Relaxed structures: Ag2HgGeTe4

In Ag2HgGeTe4, one Hg atom in 4 was replaced by Al, Cd or Tl. All runs used one cell of 32 atoms, in which the atoms and the lattice relaxed.

Ag2HgGeTe4 (I-4), relaxed in r2SCAN+D3(BJ):
{"group": "I-4", "cell": {"a": 6.389, "c": 12.429}, "sites": [["Ag", "2a", 0, 0, 0], ["Ag", "2d", 0, 0.5, 0.75], ["Ge", "2c", 0, 0.5, 0.25], ["Hg", "2b", 0, 0, 0.5], ["Te", "8g", 0.233, 0.7427, 0.1305]]}

Al substituting for Hg in Ag2HgGeTe4 (I-4), 1 in 4, relaxed in r2SCAN:
{"group": "I-4", "cell": {"a": 9.09, "c": 24.919}, "sites": [["Ag", "4e", 0, 0, 0.2436], ["Ag", "4f", 0, 0.5, 0.5008], ["Ag", "8g", 0.2438, 0.247, 0.6244], ["Al", "2b", 0, 0, 0.5], ["Ge", "8g", 0.2436, 0.7495, 0.6242], ["Hg", "2a", 0, 0, 0], ["Hg", "2c", 0, 0.5, 0.25], ["Hg", "2d", 0, 0.5, 0.75], ["Te", "8g", 0.0084, 0.2544, 0.9347], ["Te", "8g", 0.0086, 0.2416, 0.4398], ["Te", "8g", 0.0098, 0.7591, 0.6871], ["Te", "8g", 0.0108, 0.7482, 0.1812]]}

Al substituting for Hg in Ag2HgGeTe4 (I-4), 1 in 4, relaxed in PBEsol:
{"group": "I-4", "cell": {"a": 8.968, "c": 24.789}, "sites": [["Ag", "4e", 0, 0, 0.2443], ["Ag", "4f", 0, 0.5, 0.501], ["Ag", "8g", 0.2432, 0.246, 0.6241], ["Al", "2b", 0, 0, 0.5], ["Ge", "8g", 0.2448, 0.749, 0.6246], ["Hg", "2a", 0, 0, 0], ["Hg", "2c", 0, 0.5, 0.25], ["Hg", "2d", 0, 0.5, 0.75], ["Te", "8g", 0.0049, 0.2552, 0.9349], ["Te", "8g", 0.006, 0.75, 0.182], ["Te", "8g", 0.0064, 0.2449, 0.4397], ["Te", "8g", 0.0067, 0.7601, 0.6874]]}

Al substituting for Hg in Ag2HgGeTe4 (I-4), 1 in 4, relaxed in r2SCAN+D3(BJ):
{"group": "I-4", "cell": {"a": 9.035, "c": 24.737}, "sites": [["Ag", "4e", 0, 0, 0.2431], ["Ag", "4f", 0, 0.5, 0.5005], ["Ag", "8g", 0.243, 0.2465, 0.6244], ["Al", "2b", 0, 0, 0.5], ["Ge", "8g", 0.2435, 0.7495, 0.6242], ["Hg", "2a", 0, 0, 0], ["Hg", "2c", 0, 0.5, 0.25], ["Hg", "2d", 0, 0.5, 0.75], ["Te", "8g", 0.0077, 0.2547, 0.9347], ["Te", "8g", 0.0085, 0.2419, 0.4398], ["Te", "8g", 0.0095, 0.7598, 0.6874], ["Te", "8g", 0.01, 0.7479, 0.1811]]}

Cd substituting for Hg in Ag2HgGeTe4 (I-4), 1 in 4, relaxed in r2SCAN:
{"group": "I-4", "cell": {"a": 9.096, "c": 25.012}, "sites": [["Ag", "4e", 0, 0, 0.2499], ["Ag", "4f", 0, 0.5, 0.5001], ["Ag", "8g", 0.2493, 0.7499, 0.3751], ["Cd", "2b", 0, 0, 0.5], ["Ge", "8g", 0.2497, 0.2502, 0.875], ["Hg", "2a", 0, 0, 0], ["Hg", "2c", 0, 0.5, 0.25], ["Hg", "2d", 0, 0.5, 0.75], ["Te", "8g", 0.0123, 0.2547, 0.9347], ["Te", "8g", 0.0125, 0.7548, 0.6847], ["Te", "8g", 0.0129, 0.7546, 0.1846], ["Te", "8g", 0.0135, 0.2542, 0.435]]}

Cd substituting for Hg in Ag2HgGeTe4 (I-4), 1 in 4, relaxed in PBEsol:
{"group": "I-4", "cell": {"a": 8.973, "c": 24.883}, "sites": [["Ag", "4e", 0, 0, 0.2499], ["Ag", "4f", 0, 0.5, 0.5001], ["Ag", "8g", 0.2492, 0.75, 0.3751], ["Cd", "2b", 0, 0, 0.5], ["Ge", "8g", 0.2496, 0.2502, 0.875], ["Hg", "2a", 0, 0, 0], ["Hg", "2c", 0, 0.5, 0.25], ["Hg", "2d", 0, 0.5, 0.75], ["Te", "8g", 0.0084, 0.256, 0.9351], ["Te", "8g", 0.0087, 0.7561, 0.6851], ["Te", "8g", 0.009, 0.7559, 0.185], ["Te", "8g", 0.0097, 0.2554, 0.4354]]}

Cd substituting for Hg in Ag2HgGeTe4 (I-4), 1 in 4, relaxed in r2SCAN+D3(BJ):
{"group": "I-4", "cell": {"a": 9.038, "c": 24.842}, "sites": [["Ag", "4e", 0, 0, 0.2499], ["Ag", "4f", 0, 0.5, 0.5001], ["Ag", "8g", 0.2491, 0.7499, 0.3751], ["Cd", "2b", 0, 0, 0.5], ["Ge", "8g", 0.2496, 0.2502, 0.875], ["Hg", "2a", 0, 0, 0], ["Hg", "2c", 0, 0.5, 0.25], ["Hg", "2d", 0, 0.5, 0.75], ["Te", "8g", 0.0117, 0.2548, 0.9347], ["Te", "8g", 0.012, 0.7549, 0.6848], ["Te", "8g", 0.0123, 0.7548, 0.1847], ["Te", "8g", 0.0131, 0.2543, 0.435]]}

Tl substituting for Hg in Ag2HgGeTe4 (I-4), 1 in 4, relaxed in r2SCAN:
{"group": "I-4", "cell": {"a": 9.106, "c": 25.298}, "sites": [["Ag", "4e", 0, 0, 0.2521], ["Ag", "4f", 0, 0.5, 0.5015], ["Ag", "8g", 0.2474, 0.75, 0.8744], ["Ge", "8g", 0.2461, 0.2462, 0.8732], ["Hg", "2a", 0, 0, 0], ["Hg", "2c", 0, 0.5, 0.25], ["Hg", "2d", 0, 0.5, 0.75], ["Te", "8g", 0.0083, 0.7571, 0.1865], ["Te", "8g", 0.0116, 0.2533, 0.9347], ["Te", "8g", 0.0123, 0.7532, 0.6844], ["Te", "8g", 0.0129, 0.2643, 0.4316], ["Tl", "2b", 0, 0, 0.5]]}

Tl substituting for Hg in Ag2HgGeTe4 (I-4), 1 in 4, relaxed in PBEsol:
{"group": "I-4", "cell": {"a": 8.992, "c": 25.073}, "sites": [["Ag", "4e", 0, 0, 0.2504], ["Ag", "4f", 0, 0.5, 0.5016], ["Ag", "8g", 0.2478, 0.7488, 0.8744], ["Ge", "8g", 0.2462, 0.2484, 0.8735], ["Hg", "2a", 0, 0, 0], ["Hg", "2c", 0, 0.5, 0.25], ["Hg", "2d", 0, 0.5, 0.75], ["Te", "8g", 0.0053, 0.7566, 0.186], ["Te", "8g", 0.0073, 0.2545, 0.9351], ["Te", "8g", 0.0078, 0.7557, 0.6855], ["Te", "8g", 0.008, 0.2646, 0.4326], ["Tl", "2b", 0, 0, 0.5]]}

Tl substituting for Hg in Ag2HgGeTe4 (I-4), 1 in 4, relaxed in r2SCAN+D3(BJ):
{"group": "I-4", "cell": {"a": 9.049, "c": 25.119}, "sites": [["Ag", "4e", 0, 0, 0.252], ["Ag", "4f", 0, 0.5, 0.5015], ["Ag", "8g", 0.2475, 0.7497, 0.8745], ["Ge", "8g", 0.246, 0.2462, 0.8732], ["Hg", "2a", 0, 0, 0], ["Hg", "2c", 0, 0.5, 0.25], ["Hg", "2d", 0, 0.5, 0.75], ["Te", "8g", 0.0076, 0.7571, 0.1865], ["Te", "8g", 0.011, 0.2534, 0.9347], ["Te", "8g", 0.0119, 0.7534, 0.6845], ["Te", "8g", 0.0122, 0.2641, 0.4318], ["Tl", "2b", 0, 0, 0.5]]}
